Relaxed structures: amorphous SiO2/HfO2 with an oxide layer of 75% Al and 25% Yb

Each slab has the added oxide between SiO2 below and HfO2 above. Learned potentials melted, quenched and relaxed it. DFT then relaxed only its middle, for up to 12 steps.

A slab (Al6Hf24O108Si24Yb2), relaxed in r2SCAN:
164
Lattice="10.5 0 0 0 10.5 0 0 0 29" pbc="T T F"
O 6.974 1.133 5.354
O 4.211 0.313 5.535
O 9.504 0.503 5.544
O 8.792 3.213 5.544
O 1.548 0.157 5.579
Si 8.408 1.641 5.943
O 10.424 8.464 6.072
Si 5.689 0.572 6.205
O 9.564 5.928 6.192
Si 0.152 10.073 6.238
Si 2.854 0.858 6.251
O 3.076 2.492 6.326
Si 8.686 4.574 6.489
O 7.142 5.053 6.471
O 6.045 9.573 6.699
Si 9.586 7.378 6.969
O 4.683 4.481 7.088
O 8.088 7.968 7.069
O 5.433 1.809 7.242
Si 4.251 2.934 7.387
Si 5.97 5.375 7.535
O 8.391 1.663 7.578
O 5.741 6.997 7.614
Si 6.633 8.383 7.612
O 2.651 0.529 7.861
O 0.504 2.255 7.916
O 0.215 10.229 7.873
O 9.149 4.119 7.983
Si 9.465 2.589 8.38
Si 1.196 0.878 8.495
O 10.138 7.206 8.503
O 3.826 2.789 8.927
O 6.43 4.784 8.971
O 6.766 9.087 9.054
O 9.147 2.221 9.9
O 1.313 6.077 9.915
O 3.854 5.282 10.045
Si 0.071 7.141 10.026
O 1.348 1.085 10.095
Si 3.928 3.648 10.262
O 6.301 0.566 10.623
Si 6.586 4.67 10.553
O 0.394 8.622 10.62
Si 6.887 9.521 10.595
Si 2.429 5.463 10.892
O 5.502 3.271 10.987
O 8.066 4.298 11.002
O 9.348 6.628 10.977
O 2.538 3.691 11.138
O 8.418 9.519 11.133
Si 8.918 2.95 11.317
O 6.039 5.942 11.27
O 5.94 8.574 11.509
Al 0.961 1.541 11.762
Si 6.306 1.645 11.803
Si 9.937 9.337 11.76
O 10.389 3.031 11.95
O 7.794 2.129 12.159
O 0.022 0.195 12.313
O 2.143 5.979 12.341
Si 5.99 7.169 12.348
Si 9.037 6.834 12.581
O 7.492 7.101 12.969
O 9.842 8.22 12.992
O 5.534 1.162 13.069
O 1.93 2.076 13.224
O 9.55 5.506 13.312
O 4.763 6.907 13.301
Yb 1.291 4.331 13.399
Si 2.612 1.635 14.649
O 2.975 0.088 14.748
Al 5.526 1.384 14.813
O 4.081 2.429 14.773
Al 3.863 6.622 14.799
O 10.477 3.846 14.888
O 2.789 5.047 14.871
Al 9.201 5.125 15.033
O 6.819 2.471 15.244
O 2.457 7.77 15.22
O 7.782 5.964 15.724
O 10.251 6.384 15.746
O 5.131 5.406 15.773
O 5.003 7.882 15.755
O 1.88 2.393 15.93
Hf 0.516 8.159 15.896
O 5.313 0.26 16.162
Hf 3.889 3.965 16.168
Al 6.272 6.695 16.25
Hf 3.568 9.293 16.221
O 9.233 9.028 16.311
O 8.749 1.099 16.46
Si 7.847 2.46 16.472
Al 0.306 3.328 16.515
O 8.829 3.75 16.552
O 1.492 9.756 16.746
Si 8.833 10.224 17.323
O 4.169 2.517 17.73
O 0.505 4.73 17.711
Yb 8.966 6.183 17.668
O 6.962 7.148 17.838
O 0.251 2.226 17.902
O 6.957 2.397 17.858
O 3.401 4.893 17.851
O 0.378 7.451 17.898
O 3.215 7.783 17.895
O 3.544 10.455 18.028
Hf 5.444 0.881 18.184
O 7.439 10.023 18.154
Hf 1.546 0.686 18.259
Hf 1.939 6.063 18.427
O 10.04 10.237 18.489
O 8.799 4.706 19.257
Hf 6.865 8.376 19.42
Hf 0.112 3.461 19.516
Hf 3.819 3.58 19.492
Hf 3.618 8.802 19.539
O 5.391 9.814 19.478
Hf 7.23 3.494 19.603
O 5.531 4.529 19.571
Hf 0.181 8.612 19.575
O 1.773 9.848 19.729
O 8.842 7.673 19.799
O 1.863 2.063 19.867
O 1.889 4.66 19.866
O 5.353 2 19.965
O 1.813 7.341 20.031
O 5.218 7.419 20.026
O 8.908 2.267 20.055
O 0.101 3.275 21.624
O 3.594 3.276 21.621
O 7.105 3.274 21.624
O 0.1 8.524 21.617
O 3.597 8.523 21.616
O 7.105 8.523 21.618
O 0.098 0.747 21.819
O 3.596 0.747 21.816
O 7.101 0.746 21.814
O 0.097 5.995 21.817
O 3.6 5.995 21.817
O 7.098 5.994 21.813
Hf 1.847 1.863 22.108
Hf 5.348 1.86 22.1
Hf 8.85 1.864 22.106
Hf 1.847 7.11 22.099
Hf 5.349 7.11 22.101
Hf 8.848 7.112 22.099
Hf 0.097 4.525 23.21
Hf 3.597 4.524 23.208
Hf 7.098 4.526 23.207
Hf 0.098 9.772 23.204
Hf 3.597 9.771 23.203
Hf 7.1 9.775 23.203
O 1.847 0.418 23.634
O 5.349 0.419 23.626
O 8.848 0.421 23.633
O 1.85 3.228 23.584
O 5.345 3.229 23.572
O 8.853 3.229 23.583
O 1.847 5.671 23.631
O 5.35 5.672 23.634
O 8.844 5.673 23.631
O 1.85 8.475 23.573
O 5.349 8.478 23.572
O 8.851 8.478 23.574

A slab (Al6Hf24O108Si24Yb2), relaxed in r2SCAN:
164
Lattice="10.5 0 0 0 10.5 0 0 0 29" pbc="T T F"
O 3.003 5.303 5.455
O 2.218 7.992 5.488
O 0.328 6.162 5.688
O 0.389 10.054 5.725
O 3.007 0.001 6.017
O 3.948 2.685 6.008
Si 1.937 6.441 5.993
O 8.006 0.011 6.146
O 5.602 4.932 6.235
O 9.13 8.247 6.214
Si 1.809 9.397 6.25
Si 4.059 4.326 6.301
O 8.254 5.712 6.452
Si 9.46 9.825 6.509
Si 9.542 6.713 6.566
Si 3.913 1.186 6.727
O 5.473 0.71 6.883
Si 6.841 5.403 7.232
Si 6.946 0.243 7.389
O 2.064 6.485 7.618
O 3.537 4.511 7.781
O 1.465 8.93 7.813
O 9.767 10.467 7.999
O 6.519 6.773 8.055
O 10.076 6.903 8.092
O 3.166 1.264 8.173
O 7.665 1.368 8.34
O 7.048 4.171 8.287
O 6.835 9.361 8.259
Si 1.074 7.456 8.453
Si 9.141 1.09 9.015
Si 6.793 7.977 9.114
O 10.055 2.446 9.251
Si 3.488 4.27 9.352
O 2.354 2.984 9.672
Si 3.023 1.288 9.761
Si 6.572 3.901 9.861
O 4.942 3.97 9.86
O 0.473 4.781 10.005
O 1.135 7.382 10.076
O 8.126 8.262 10.055
Si 0.691 3.191 10.172
O 2.928 5.49 10.203
O 5.581 7.944 10.216
O 1.894 0.352 10.334
O 9.141 0.263 10.395
O 4.404 1.355 10.468
O 6.896 2.595 10.719
O 7.146 5.198 10.665
Si 1.46 5.893 10.731
Si 8.073 9.665 10.898
O 6.686 10.357 11.052
Al 5.85 1.336 11.439
O 3.307 7.982 11.572
O 0.981 2.829 11.706
Si 4.896 7.886 11.736
Yb 1.76 9.401 11.828
Si 7.048 5.777 12.166
O 1.282 5.819 12.277
O 8.314 6.809 12.31
O 5.628 6.522 12.37
O 8.68 9.323 12.454
O 10.456 0.708 12.671
O 5.279 8.986 12.911
O 5.18 1.141 13.055
Si 0.354 2.229 13.08
O 2.898 10.237 13.218
O 9.547 3.176 13.292
O 7.404 4.709 13.321
Si 8.909 7.892 13.288
Al 9.028 0.258 13.567
O 0.04 7.866 13.576
Si 4.467 10.293 13.586
Al 0.797 6.189 13.846
O 7.703 1.258 13.882
Si 8.745 4.278 14.164
O 1.116 2.122 14.499
O 9.815 5.474 14.457
O 8.237 8.168 14.718
O 2.095 6.415 14.967
O 9.745 10.416 15.11
O 4.604 10.123 15.217
O 8.108 3.684 15.549
Al 0.646 0.873 15.637
Hf 7.154 1.809 15.645
O 4.663 7.429 15.58
O 4.289 4.897 15.653
Si 3.523 6.3 15.788
Hf 6.494 8.038 15.913
Yb 10.373 8.439 15.882
O 1.491 9.832 16.125
O 6.913 10.266 16.283
O 5.278 2.116 16.389
O 7.404 6.467 16.554
Al 4.709 3.776 16.914
Hf 4.792 0.099 17.118
O 0.426 1.399 17.319
O 2.869 6.508 17.331
O 8.092 1.747 17.421
O 10.065 4.104 17.448
O 10.401 6.757 17.43
Hf 8.187 4.951 17.575
O 3.025 3.92 17.651
O 6.346 4.091 17.692
O 9.713 9.341 17.705
O 3.193 1.148 17.78
Hf 1.274 5.088 17.904
O 6.36 8.532 17.875
O 3.571 9.226 18.122
Hf 1.666 10.285 18.082
Hf 7.841 10.198 18.184
O 6.003 0.572 18.741
Hf 9.992 2.442 18.872
Hf 6.71 2.507 19.077
Hf 3.157 7.527 19.067
Hf 9.938 7.822 19.103
Hf 2.872 2.572 19.153
O 1.314 8.692 19.235
O 1.13 3.63 19.331
O 8.376 3.653 19.274
O 8.189 6.31 19.27
O 4.793 2.909 19.374
Al 6.743 7.519 19.362
O 1.498 6.21 19.548
O 5.004 6.766 19.518
O 8.511 1.021 19.633
O 1.351 1.074 19.636
O 8.163 8.758 19.593
O 3.133 2.202 21.215
O 6.63 2.203 21.211
O 10.131 2.204 21.212
O 3.133 7.45 21.198
O 6.636 7.454 21.197
O 10.14 7.45 21.195
O 3.136 4.921 21.398
O 6.634 4.924 21.39
O 10.135 4.923 21.395
O 3.134 10.175 21.402
O 6.633 10.177 21.406
O 10.136 10.177 21.399
Hf 1.385 0.791 21.694
Hf 4.884 0.792 21.698
Hf 8.385 0.792 21.695
Hf 1.386 6.038 21.678
Hf 4.885 6.039 21.677
Hf 8.385 6.041 21.676
Hf 3.135 3.456 22.796
Hf 6.634 3.459 22.791
Hf 10.133 3.457 22.794
Hf 3.134 8.699 22.786
Hf 6.635 8.701 22.787
Hf 10.136 8.7 22.783
O 4.888 7.407 23.149
O 8.387 7.408 23.149
O 1.38 2.157 23.168
O 4.886 2.16 23.171
O 8.382 2.163 23.167
O 1.385 4.6 23.212
O 4.886 4.605 23.212
O 8.382 4.606 23.21
O 1.384 7.402 23.154
O 1.385 9.844 23.215
O 4.881 9.848 23.221
O 8.388 9.848 23.216

A slab (Al6Hf24O108Si24Yb2), relaxed in r2SCAN:
164
Lattice="10.5 0 0 0 10.5 0 0 0 28" pbc="T T F"
O 2.867 2.865 5.04
O 5.545 3.432 5.006
O 0.218 3.483 5.002
O 0.972 0.906 5.138
O 7.656 1.917 5.075
O 0.403 8.743 5.195
O 8.999 10.304 5.195
O 10.279 6.094 5.312
O 8.203 4.44 5.411
Si 1.363 2.436 5.529
Si 7.058 3.302 5.623
O 2.228 7.192 5.725
Si 0.024 10.211 5.716
Si 9.795 4.607 5.762
Si 7.805 0.562 5.94
Si 4.264 2.882 5.886
Si 0.621 7.326 5.935
O 6.435 10.212 5.936
O 4.045 9.175 6.185
O 4.459 1.349 6.415
Si 3.308 7.849 6.734
Si 5.028 10.358 6.718
O 4.31 6.599 7.023
O 4.238 3.925 7.143
O 1.403 2.57 7.15
O 6.815 3.069 7.194
O 10.083 4.404 7.374
O 0.079 10.281 7.354
O 8.265 0.832 7.485
O 0.199 7.421 7.52
O 2.075 5.135 7.555
Si 3.682 5.298 7.777
Si 1.043 3.939 7.95
O 2.537 8.238 8.122
O 5.268 10.115 8.297
Si 9.358 0.05 8.406
O 8.218 9.366 8.732
Si 6.982 3.008 8.818
Si 1.153 7.718 8.794
Si 6.672 9.876 9.155
O 3.808 5.42 9.419
O 5.517 3.045 9.512
O 1.14 3.577 9.495
O 9.928 0.915 9.626
O 8.238 3.406 9.576
O 0.371 8.774 9.746
O 1.511 6.548 9.849
O 6.945 0.781 9.894
O 6.232 8.689 10.18
Si 2.799 5.937 10.63
O 3.287 2.507 10.78
Si 1.833 3.216 10.895
Si 4.863 2.866 10.997
Si 10.058 1.165 11.228
O 8.683 8.212 11.154
Si 10.222 8.712 11.232
Si 7.139 8.455 11.497
Al 7.107 1.007 11.64
O 0.815 2.162 11.62
O 2.166 4.696 11.572
O 3.497 6.978 11.638
O 10.446 10.19 11.847
O 4.955 4.254 11.868
O 8.704 1.555 11.963
O 5.61 1.811 11.95
O 0.338 7.633 12.265
O 6.458 7.339 12.414
O 7.101 9.859 12.37
Al 4.761 7.305 12.781
O 9.646 3.664 13.052
Si 5.353 4.446 13.428
O 8.811 6.169 13.418
O 6.961 4.391 13.571
Si 10.041 7.193 13.617
Si 8.543 4.616 13.716
O 4.737 8.845 13.727
O 4.597 5.854 13.841
O 9.302 8.543 14.284
O 4.725 3.387 14.494
O 0.662 6.581 14.548
Yb 6.852 9.477 14.482
O 1.57 9.73 14.478
Hf 10.478 2.739 14.615
O 1.658 3.572 14.579
Yb 2.403 5.541 14.567
O 6.708 0.973 14.655
Hf 3.372 9.427 15.024
Al 10.48 9.584 15.073
Al 5.389 1.912 15.171
O 8.991 4.119 15.259
O 9.906 0.741 15.356
O 3.101 7.542 15.498
O 4.139 0.718 15.63
O 7.662 9.646 16.62
O 5.109 8.908 16.727
O 0.205 2.873 16.79
O 2.706 5.412 16.814
O 5.45 2.528 16.896
O 10.253 8.95 16.881
O 8.04 6.043 16.998
O 5.209 5.665 17.141
O 10.419 5.919 17.137
Hf 8.978 0.518 17.197
O 8.19 2.325 17.161
Hf 3.971 7.261 17.239
Hf 9.099 4.267 17.253
O 2.624 9.844 17.342
Al 3.872 0.63 17.386
Hf 3.942 3.906 17.474
Al 9.258 7.338 17.534
O 2.905 2.067 17.618
Hf 6.449 9.319 18.312
Hf 1.14 9.145 18.444
Hf 6.654 2.345 18.513
Hf 1.156 2.495 18.471
Hf 1.323 5.754 18.483
Hf 6.664 5.978 18.497
O 2.403 7.486 18.522
O 7.776 7.796 18.579
O 0.117 0.562 18.693
O 7.616 4.174 18.703
O 5.032 0.505 18.757
O 7.627 0.492 18.784
O 2.417 4.085 18.878
O 5.123 3.917 19.032
O 10.36 4.08 18.988
O 5.22 7.573 18.961
O 10.39 7.551 18.992
O 1.059 2.306 20.589
O 6.308 2.305 20.587
O 1.061 5.807 20.59
O 6.311 5.807 20.59
O 1.06 9.306 20.589
O 6.311 9.305 20.59
O 3.782 2.304 20.784
O 9.032 2.303 20.783
O 3.781 5.802 20.785
O 9.033 5.803 20.785
O 3.783 9.301 20.785
O 9.032 9.303 20.785
Hf 4.895 0.553 21.072
Hf 10.146 0.553 21.072
Hf 4.896 4.052 21.073
Hf 10.147 4.052 21.073
Hf 4.897 7.553 21.074
Hf 10.146 7.554 21.073
Hf 2.31 2.301 22.173
Hf 7.559 2.301 22.173
Hf 2.31 5.801 22.175
Hf 7.561 5.801 22.174
Hf 2.311 9.3 22.174
Hf 7.56 9.301 22.173
O 1.014 0.555 22.546
O 6.263 0.556 22.546
O 1.014 4.055 22.547
O 6.264 4.055 22.545
O 1.014 7.557 22.549
O 6.263 7.555 22.548
O 3.455 0.551 22.595
O 8.706 0.551 22.596
O 3.456 4.051 22.599
O 8.706 4.051 22.597
O 3.455 7.549 22.597
O 8.705 7.551 22.597

A slab (Al6Hf24O108Si24Yb2), relaxed in r2SCAN:
164
Lattice="10.5 0 0 0 10.5 0 0 0 28" pbc="T T F"
O 1.528 5.65 5.022
O 10.086 7.745 5.122
O 2.357 2.89 5.224
O 7.409 8.107 5.21
O 4.692 8.739 5.163
O 2.846 0.21 5.271
O 0.362 1.265 5.297
O 3.949 4.829 5.647
O 2.122 8.178 5.642
Si 0.961 7.053 5.704
O 8.904 10.155 5.691
Si 1.901 1.433 5.785
Si 2.369 4.428 5.777
Si 8.849 8.543 5.843
O 8.444 2.309 5.923
O 6.804 4.389 5.936
Si 3.306 9.261 5.87
Si 5.981 8.136 5.973
Si 9.491 1.085 6.143
Si 5.364 5.053 6.417
O 5.612 6.641 6.457
Si 8.04 3.655 6.746
O 9.398 4.539 6.998
O 1.598 4.3 7.233
O 0.579 6.617 7.221
O 6.166 9.104 7.281
O 1.927 1.31 7.418
O 8.875 8.168 7.417
O 3.611 9.394 7.469
O 9.86 1.13 7.73
Si 0.256 5.11 7.736
O 5.057 4.369 7.848
O 7.438 3.297 8.223
Si 4.966 9.235 8.36
Si 0.757 1.27 8.535
Si 6.116 3.846 8.961
Si 8.983 8.189 9.033
O 5.16 0.078 9.242
O 10.48 5.084 9.315
O 4.878 7.984 9.361
O 0.947 10.392 9.396
O 7.911 7.124 9.598
O 0.769 2.345 9.727
O 5.452 2.662 9.745
O 10.488 7.943 9.683
O 8.884 9.662 9.786
O 6.483 5.002 10.003
Si 4.844 1.291 10.258
O 3.236 1.591 10.262
Si 10.476 9.484 10.33
O 2.038 4.138 10.685
Si 7.201 6.233 10.732
Si 2.025 2.494 10.773
Si 0.476 4.718 10.794
Si 4.701 7.784 10.956
O 3.392 6.82 11.089
O 6.041 7.053 11.516
O 9.853 3.857 11.618
O 5.46 1.112 11.726
O 0.867 5.984 11.746
O 4.524 9.088 11.83
O 8.208 5.74 11.887
O 0.269 9.642 11.891
Si 2.36 6.347 12.188
O 1.846 2.32 12.367
Si 8.59 4.315 12.59
O 7.231 3.408 12.678
Al 5.429 10.244 12.739
O 3.242 5.117 13.095
Al 2.774 3.308 13.439
O 2.117 7.446 13.356
O 7.07 9.782 13.373
O 4.269 2.44 13.768
Al 5.921 3.157 13.791
Yb 0.596 9.845 13.938
O 9.112 4.439 14.127
O 4.885 7.146 14.218
O 10.066 1.274 14.299
Si 4.163 5.758 14.445
O 4.824 10.257 14.386
O 7.752 6.824 14.61
Hf 6.496 8.272 14.557
O 2.129 0.745 14.813
Yb 8.116 0.694 14.793
O 5.234 4.581 14.763
Si 1.709 7.096 14.906
Al 3.861 1.061 14.963
O 1.939 3.437 14.968
O 0.195 6.644 15.004
Al 0.892 1.98 15.156
O 6.622 2.382 15.226
O 9.342 9.341 15.154
O 2.874 6.046 15.441
O 1.855 8.568 15.546
Hf 9.003 5.764 15.573
O 6.7 8.974 16.365
O 4.12 1.918 16.538
O 0.681 2.376 16.849
Hf 5.815 3.451 16.765
O 8.219 0.521 16.893
O 7.457 4.727 16.893
O 0.637 5.06 17.038
Hf 2.153 3.756 17.097
Hf 9.242 9.161 17.125
O 4.13 4.546 17.192
O 0.515 10.337 17.172
O 8.549 7.157 17.274
O 4.054 9.761 17.324
Hf 2.071 9.024 17.506
Al 5.615 8.979 17.73
O 0.318 8.013 17.98
O 5.993 2.173 18.302
O 2.708 7.289 18.259
O 5.693 7.296 18.278
Hf 4.119 1.012 18.456
Hf 7.541 5.969 18.528
Hf 0.597 1.266 18.587
O 2.472 2.279 18.582
Hf 0.645 6.177 18.632
Hf 7.811 1.18 18.703
Hf 4.161 5.966 18.653
O 9.394 2.255 18.913
O 5.924 10.167 19.029
O 2.31 4.914 19.065
O 5.884 4.867 19.116
O 9.349 5.29 19.134
O 9.159 10.071 19.084
O 2.322 10.303 19.101
O 0.601 0.87 20.728
O 4.102 0.869 20.73
O 7.604 0.871 20.729
O 0.604 6.118 20.727
O 4.103 6.119 20.724
O 7.602 6.121 20.727
O 0.607 3.592 20.923
O 4.105 3.592 20.924
O 7.604 3.594 20.922
O 0.609 8.844 20.925
O 4.105 8.842 20.925
O 7.604 8.844 20.924
Hf 2.355 4.707 21.211
Hf 5.855 4.707 21.21
Hf 9.355 4.707 21.209
Hf 2.357 9.957 21.215
Hf 5.855 9.958 21.214
Hf 9.356 9.957 21.212
Hf 0.605 2.121 22.312
Hf 4.105 2.122 22.314
Hf 7.605 2.122 22.312
Hf 0.606 7.371 22.311
Hf 4.104 7.369 22.311
Hf 7.604 7.371 22.311
O 2.353 0.829 22.684
O 5.855 0.829 22.684
O 9.355 0.825 22.684
O 2.355 3.27 22.741
O 5.856 3.269 22.738
O 9.355 3.267 22.735
O 2.357 6.078 22.681
O 5.853 6.078 22.681
O 9.354 6.075 22.682
O 2.356 8.519 22.743
O 5.855 8.518 22.74
O 9.355 8.515 22.735

A slab (Al6Hf24O108Si24Yb2), relaxed in r2SCAN:
164
Lattice="10.5 0 0 0 10.5 0 0 0 29" pbc="T T F"
O 2.196 9.582 5.45
O 3.457 1.497 5.589
O 4.907 9.695 5.609
O 2.229 6.995 5.735
O 3.56 4.339 5.832
O 10.252 8.343 5.966
Si 3.481 10.419 6.02
Si 1.383 8.343 6.169
O 7.583 8.795 6.22
Si 3.714 2.834 6.519
Si 2.72 5.62 6.499
O 10.402 2.577 6.73
Si 6.082 9.27 6.685
O 9.355 0.16 6.805
O 1.267 4.969 6.82
Si 9.071 9.065 6.876
O 5.261 2.635 7.04
O 6.335 0.138 7.5
Si 0.986 3.529 7.494
O 5.471 8.047 7.549
Si 9.438 1.567 7.586
O 2.467 2.821 7.616
O 7.912 2.169 7.739
O 3.667 6.087 7.745
O 3.37 10.364 7.661
O 1.453 8.596 7.775
Si 6.341 1.71 7.856
O 9.073 8.654 8.465
Si 4.519 7.212 8.558
Si 2.511 9.425 8.679
O 0.241 3.894 8.867
O 10.253 1.353 8.98
O 9.43 6.233 9.206
O 3.45 8.221 9.269
O 5.97 1.853 9.445
Si 8.843 7.638 9.67
O 1.849 10.419 9.733
O 5.082 6.409 9.836
O 7.265 7.495 9.764
Si 10.296 5.044 9.905
Si 0.575 0.78 10.234
O 1.073 5.677 10.624
Si 6.299 6.772 10.817
Si 6.267 1.599 11
O 9.309 4.361 11
O 0.942 2.074 11.131
O 9.351 7.986 11.167
O 6.596 0.027 11.3
O 10.287 10.297 11.258
O 6.844 5.348 11.379
O 7.498 2.619 11.496
O 1.431 8.116 11.616
Si 7.909 4.209 11.739
O 5.013 2.03 11.94
Si 0.006 8.843 11.95
Si 1.506 6.496 11.968
O 6.12 7.868 11.99
O 2.958 5.949 12.37
Si 6.177 9.424 12.461
O 2.244 0.486 12.627
Si 1.345 1.88 12.696
O 4.615 9.714 12.848
O 2.108 3.18 13.186
O 0.444 6.261 13.16
O 8.147 4.229 13.36
Al 3.07 4.59 13.409
Si 5.176 2.384 13.538
O 10.329 8.87 13.584
Si 3.409 10.449 13.556
O 0.12 1.439 13.668
O 4.741 3.946 13.654
O 7.184 9.657 13.693
Yb 8.621 2.12 13.951
O 6.563 1.843 14.086
O 4.008 1.363 14.246
Al 10.246 7.207 14.479
Si 8.024 4.879 14.947
O 2.812 9.692 14.873
O 8.985 6.127 15.041
O 3.083 5.122 15.101
O 6.505 5.196 15.325
Yb 0.349 10.284 15.393
Al 4.837 4.71 15.57
O 8.923 0.844 15.685
O 8.644 3.499 15.654
Hf 7.306 9.789 15.68
O 0.97 7.329 15.764
O 8.929 8.65 15.756
O 5.532 8.779 15.765
Al 3.451 1.866 15.926
O 4.863 2.962 15.978
O 1.759 1.669 16.155
Al 4.003 9.447 16.173
Hf 2.052 5.972 16.653
O 4.121 0.553 16.962
O 4.356 5.745 17.093
O 6.874 0.889 17.192
O 1.054 4.303 17.207
Hf 8.607 2.137 17.318
O 10.498 9.647 17.488
O 3.654 8.529 17.614
O 7.164 8.904 17.625
Hf 9.103 8.007 17.728
Al 1.673 2.53 17.818
O 7.057 3.394 17.777
Hf 5.367 2.239 17.919
O 3.443 3.08 17.89
Hf 5.533 7.453 17.941
O 7.423 6.487 18.002
O 10.463 2.077 18.09
O 10.172 6.503 18.255
O 2.211 6.071 18.692
O 2.056 0.991 18.853
O 8.633 0.954 19.089
Hf 3.664 4.801 19.113
Hf 0.273 4.871 19.07
Hf 7.061 4.893 19.134
Hf 3.468 10.049 19.081
Hf 7.043 10.251 19.133
Hf 0.194 0.152 19.156
O 5.282 0.819 19.323
O 5.303 6.094 19.395
O 8.924 4.08 19.502
O 5.393 8.79 19.53
O 5.391 3.583 19.573
O 1.843 3.658 19.647
O 8.87 8.913 19.553
O 1.798 9.13 19.652
O 0.118 4.864 21.227
O 3.617 4.862 21.228
O 7.119 4.864 21.227
O 0.118 10.112 21.209
O 3.614 10.111 21.208
O 7.117 10.112 21.21
O 0.119 2.341 21.418
O 3.622 2.338 21.417
O 7.121 2.34 21.419
O 0.118 7.585 21.41
O 3.619 7.586 21.411
O 7.119 7.585 21.41
Hf 1.871 3.455 21.713
Hf 5.37 3.454 21.714
Hf 8.87 3.456 21.713
Hf 1.869 8.703 21.693
Hf 5.369 8.703 21.693
Hf 8.869 8.701 21.693
Hf 0.12 0.866 22.796
Hf 3.62 0.864 22.796
Hf 7.121 0.866 22.797
Hf 0.118 6.122 22.806
Hf 3.618 6.123 22.807
Hf 7.118 6.122 22.808
O 1.87 2.016 23.233
O 5.372 2.015 23.235
O 8.87 2.015 23.235
O 1.867 4.83 23.182
O 5.369 4.831 23.181
O 8.867 4.83 23.182
O 1.868 7.272 23.226
O 5.368 7.273 23.228
O 8.868 7.271 23.228
O 1.87 10.077 23.161
O 5.367 10.077 23.16
O 8.872 10.075 23.161

A slab (Al6Hf24O108Si24Yb2), relaxed in r2SCAN:
164
Lattice="10.5 0 0 0 10.5 0 0 0 29" pbc="T T F"
O 2.8 1.732 5.323
O 3.78 4.45 5.416
O 2.109 9.531 5.556
O 5.702 6.305 5.671
O 2.849 6.98 5.748
Si 3.501 2.99 6.105
Si 4.111 5.93 6.067
O 8.087 7.658 6.141
Si 2.239 0.499 6.254
Si 1.842 8.138 6.397
O 8.111 5.045 6.544
Si 7.133 6.383 6.543
O 0.204 7.961 6.454
O 4.866 2.257 6.595
O 0.777 1.049 6.68
O 9.102 10.183 6.659
Si 9.228 8.556 6.911
O 8.94 2.442 6.968
Si 9.775 1.052 7.268
O 2.535 3.349 7.37
O 3.264 0.193 7.535
Si 8.142 3.76 7.569
O 4.159 5.885 7.691
O 6.579 3.515 7.847
O 2.259 8.384 7.966
Si 5.511 2.351 8.07
O 6.653 6.576 8.085
O 4.837 8.443 8.099
Si 3.508 9.333 8.429
Si 5.133 6.892 8.534
O 8.918 8.432 8.501
O 6.283 1.079 8.715
O 9.939 0.973 8.888
Si 2.794 3.078 8.939
O 4.367 2.756 9.138
O 8.663 4.085 9.08
O 0.502 7.011 9.429
O 1.847 1.798 9.518
O 2.168 4.486 9.578
Si 10.059 8.314 9.744
Si 0.622 0.775 9.93
O 0.596 9.628 9.997
O 3.477 9.754 9.967
O 5.17 6.601 10.096
Si 1.313 5.767 10.213
Si 6.509 0.581 10.307
Si 8.959 4.636 10.554
O 7.813 5.755 10.631
O 7.774 1.465 10.756
O 10.481 5.078 10.832
O 6.958 9.576 10.789
O 5.131 0.88 11.128
Si 6.302 6.053 11.126
O 9.147 8.215 11.095
O 2.356 6.57 11.158
O 10.445 1.305 11.421
Si 3.817 10.436 11.409
O 8.828 3.522 11.722
Si 8.848 1.933 11.846
Si 7.741 8.572 11.854
O 2.526 0.752 11.97
O 5.704 4.916 12.037
O 6.669 7.336 12.119
O 4.154 9.296 12.472
Si 2.405 6.578 12.801
Al 1.109 1.096 12.857
O 1.88 5.096 13.12
O 8.642 1.373 13.303
O 1.41 7.785 13.274
O 8.069 8.988 13.388
O 3.838 6.839 13.574
O 0.681 2.52 13.849
Yb 5.778 5.759 13.918
O 0.659 10.454 14.224
Al 1.027 4.237 14.302
Hf 4.54 8.832 14.318
Al 1.239 8.783 14.633
O 7.15 4.411 14.74
O 5.44 10.472 14.678
Yb 7.184 1.112 14.817
O 10.226 5.243 14.945
O 6.126 7.731 14.936
Al 7.697 8.549 15.077
Al 0.02 1.457 15.171
O 2.823 8.776 15.534
O 2.109 4.181 15.661
O 4.769 4.799 15.689
O 8.077 10.012 15.938
O 9.02 1.896 15.992
O 0.643 7.601 15.984
Si 10.053 6.338 16.054
O 8.574 7.141 16.111
Al 6.351 4.026 16.167
O 1.275 1.638 16.346
O 6.131 2.292 16.471
Si 3.407 4.457 16.469
Hf 2.488 7.614 17.215
O 3.827 3.349 17.591
O 3.042 5.695 17.568
O 10.062 5.707 17.619
Hf 8.494 1.16 17.742
O 6.853 4.889 17.669
O 10.246 0.075 17.927
O 6.651 0.092 17.957
Hf 7.996 6.564 18.074
O 3.972 8.456 18.088
O 3.288 0.751 18.193
Hf 1.264 1.53 18.209
Hf 5.206 1.598 18.163
O 9.9 2.621 18.557
O 6.475 7.632 18.551
O 1.499 8.42 18.742
O 7.203 2.361 18.842
O 1.692 3.194 19.247
O 8.853 8.06 19.164
Hf 10.461 4.397 19.301
Hf 3.344 4.389 19.393
Hf 6.896 9.326 19.425
Hf 3.249 9.68 19.404
Hf 6.594 4.072 19.532
Hf 10.304 9.339 19.46
O 4.895 2.892 19.693
O 8.484 5.24 19.781
O 8.556 0.055 19.886
O 1.46 0.19 19.949
O 5.036 5.418 19.943
O 1.571 5.519 19.942
O 5.102 10.43 19.923
O 3.298 4.203 21.547
O 6.798 4.202 21.549
O 3.298 9.452 21.548
O 6.797 9.453 21.548
O 10.296 9.454 21.547
O 10.297 4.204 21.55
O 3.298 1.479 21.743
O 6.798 1.48 21.745
O 10.297 1.48 21.744
O 3.298 6.73 21.745
O 6.799 6.729 21.745
O 10.299 6.731 21.741
Hf 1.547 0.367 22.03
Hf 5.048 0.367 22.032
Hf 8.546 0.368 22.032
Hf 1.547 5.617 22.033
Hf 5.048 5.617 22.033
Hf 8.548 5.617 22.032
Hf 3.298 2.953 23.131
Hf 6.798 2.954 23.133
Hf 10.298 2.953 23.133
Hf 3.298 8.203 23.132
Hf 6.799 8.202 23.132
Hf 10.298 8.202 23.131
O 1.551 4.247 23.505
O 5.044 4.248 23.506
O 8.544 4.249 23.507
O 1.546 9.498 23.503
O 5.047 9.497 23.505
O 8.546 9.497 23.505
O 1.547 1.806 23.555
O 5.048 1.807 23.556
O 8.548 1.808 23.557
O 1.547 7.057 23.557
O 5.048 7.057 23.557
O 8.55 7.056 23.557
